Relaxed structures from a DFT study of NH adsorbed on W(110)

They can include metastable forms and reference structures, such as a clean host or a free molecule. Learned potentials proposed many of the starting structures, and made any amorphous part.

A slab (HNW64), relaxed in rev-vdW-DF2 with the first 32 atoms held:
66
Lattice="10.9878 0 0 -3.6626 10.3594 0 0 0 22.5" pbc="T T F"
W 0 0 6
W 2.747 0 6
W 5.494 0 6
W 8.241 0 6
W -0.916 2.59 6
W 1.831 2.59 6
W 4.578 2.59 6
W 7.325 2.59 6
W -1.831 5.18 6
W 0.916 5.18 6
W 3.663 5.18 6
W 6.41 5.18 6
W -2.747 7.769 6
W 0 7.769 6
W 2.747 7.769 6
W 5.494 7.769 6
W 0.916 1.295 8.243
W 3.663 1.295 8.243
W 6.41 1.295 8.243
W 9.156 1.295 8.243
W 0 3.885 8.243
W 2.747 3.885 8.243
W 5.494 3.885 8.243
W 8.241 3.885 8.243
W -0.916 6.475 8.243
W 1.831 6.475 8.243
W 4.578 6.475 8.243
W 7.325 6.475 8.243
W -1.831 9.064 8.243
W 0.916 9.064 8.243
W 3.663 9.064 8.243
W 6.41 9.064 8.243
W 0.002 0 10.489
W 2.748 -0.001 10.491
W 1.832 2.588 10.489
W 4.579 2.575 10.471
W 7.318 2.589 10.496
W 10.07 2.592 10.488
W -1.833 5.186 10.496
W 0.917 5.181 10.486
W 3.668 5.173 10.497
W 6.407 5.181 10.506
W -2.732 7.774 10.471
W 0.004 7.768 10.489
W 2.749 7.768 10.483
W 5.502 7.767 10.497
W 1.834 10.356 10.489
W 4.578 10.357 10.486
W 3.678 1.298 12.649
W 2.744 3.88 12.644
W -1.829 9.049 12.649
W 6.413 9.069 12.644
W 0.927 1.287 12.654
W 6.41 1.308 12.661
W 9.156 1.289 12.657
W 8.311 3.835 12.661
W 0.006 3.887 12.657
W 5.498 3.864 12.707
W -0.928 6.47 12.661
W 1.841 6.467 12.654
W 4.538 6.503 12.693
W 7.346 6.478 12.707
W 0.921 9.06 12.656
W 3.673 9.057 12.654
N 5.929 5.52 13.938
H 5.971 5.493 14.962

A slab (HNW64), relaxed in rev-vdW-DF2 with the first 32 atoms held:
66
Lattice="10.9878 0 0 -3.6626 10.3594 0 0 0 22.5" pbc="T T F"
W 0 0 6
W 2.747 0 6
W 5.494 0 6
W 8.241 0 6
W -0.916 2.59 6
W 1.831 2.59 6
W 4.578 2.59 6
W 7.325 2.59 6
W -1.831 5.18 6
W 0.916 5.18 6
W 3.663 5.18 6
W 6.41 5.18 6
W -2.747 7.769 6
W 0 7.769 6
W 2.747 7.769 6
W 5.494 7.769 6
W 0.916 1.295 8.243
W 3.663 1.295 8.243
W 6.41 1.295 8.243
W 9.156 1.295 8.243
W 0 3.885 8.243
W 2.747 3.885 8.243
W 5.494 3.885 8.243
W 8.241 3.885 8.243
W -0.916 6.475 8.243
W 1.831 6.475 8.243
W 4.578 6.475 8.243
W 7.325 6.475 8.243
W -1.831 9.064 8.243
W 0.916 9.064 8.243
W 3.663 9.064 8.243
W 6.41 9.064 8.243
W 2.747 0 10.49
W 5.485 0.011 10.501
W 8.241 0 10.492
W -0.898 2.578 10.496
W 1.844 2.585 10.501
W 4.596 2.615 10.457
W 7.336 2.589 10.491
W -1.827 5.169 10.491
W 0.916 5.18 10.492
W 3.659 5.19 10.491
W 6.41 5.18 10.49
W 8.223 7.745 10.457
W -0.013 7.775 10.501
W 2.73 7.782 10.496
W 5.483 7.77 10.491
W -3.654 10.349 10.501
W 5.497 3.889 12.647
W 7.323 6.471 12.647
W 0.938 1.279 12.703
W 6.419 1.304 12.654
W 9.189 1.283 12.656
W 3.717 1.372 12.681
W 0.022 3.858 12.656
W 2.752 3.897 12.655
W 8.25 3.878 12.659
W -0.921 6.463 12.654
W 1.809 6.502 12.656
W 4.569 6.481 12.659
W -1.886 8.988 12.681
W 0.893 9.081 12.703
W 3.63 9.077 12.656
W 6.4 9.056 12.654
N 2.747 0 13.887
H 2.747 0 14.914

A slab (HNW64), relaxed in rev-vdW-DF2 with the first 32 atoms held:
66
Lattice="10.9878 0 0 -3.6626 10.3594 0 0 0 22.5" pbc="T T F"
W 0 0 6
W 2.747 0 6
W 5.494 0 6
W 8.241 0 6
W -0.916 2.59 6
W 1.831 2.59 6
W 4.578 2.59 6
W 7.325 2.59 6
W -1.831 5.18 6
W 0.916 5.18 6
W 3.663 5.18 6
W 6.41 5.18 6
W -2.747 7.769 6
W 0 7.769 6
W 2.747 7.769 6
W 5.494 7.769 6
W 0.916 1.295 8.243
W 3.663 1.295 8.243
W 6.41 1.295 8.243
W 9.156 1.295 8.243
W 0 3.885 8.243
W 2.747 3.885 8.243
W 5.494 3.885 8.243
W 8.241 3.885 8.243
W -0.916 6.475 8.243
W 1.831 6.475 8.243
W 4.578 6.475 8.243
W 7.325 6.475 8.243
W -1.831 9.064 8.243
W 0.916 9.064 8.243
W 3.663 9.064 8.243
W 6.41 9.064 8.243
W 2.745 0.001 10.483
W 5.49 0.001 10.489
W 10.98 0.003 10.497
W -0.914 2.588 10.506
W 1.826 2.596 10.497
W 4.577 2.589 10.486
W 7.327 2.583 10.496
W -1.824 5.18 10.496
W 0.915 5.195 10.471
W 3.662 5.181 10.489
W 6.412 5.178 10.488
W -2.746 7.771 10.486
W -0.002 7.773 10.489
W 2.746 7.77 10.491
W 5.492 7.769 10.489
W 4.564 10.355 10.471
W 2.75 3.889 12.644
W 1.816 6.472 12.649
W 3.66 9.08 12.649
W 6.407 9.06 12.644
W 0.956 1.266 12.692
W 3.653 1.302 12.654
W 6.422 1.3 12.661
W 9.136 1.292 12.708
W -0.004 3.905 12.708
W 5.488 3.883 12.657
W 8.171 3.934 12.661
W -0.916 6.461 12.661
W 4.567 6.482 12.654
W 7.325 6.481 12.657
W -1.841 9.071 12.654
W 0.91 9.069 12.656
N -0.435 2.25 13.938
H -0.475 2.278 14.962
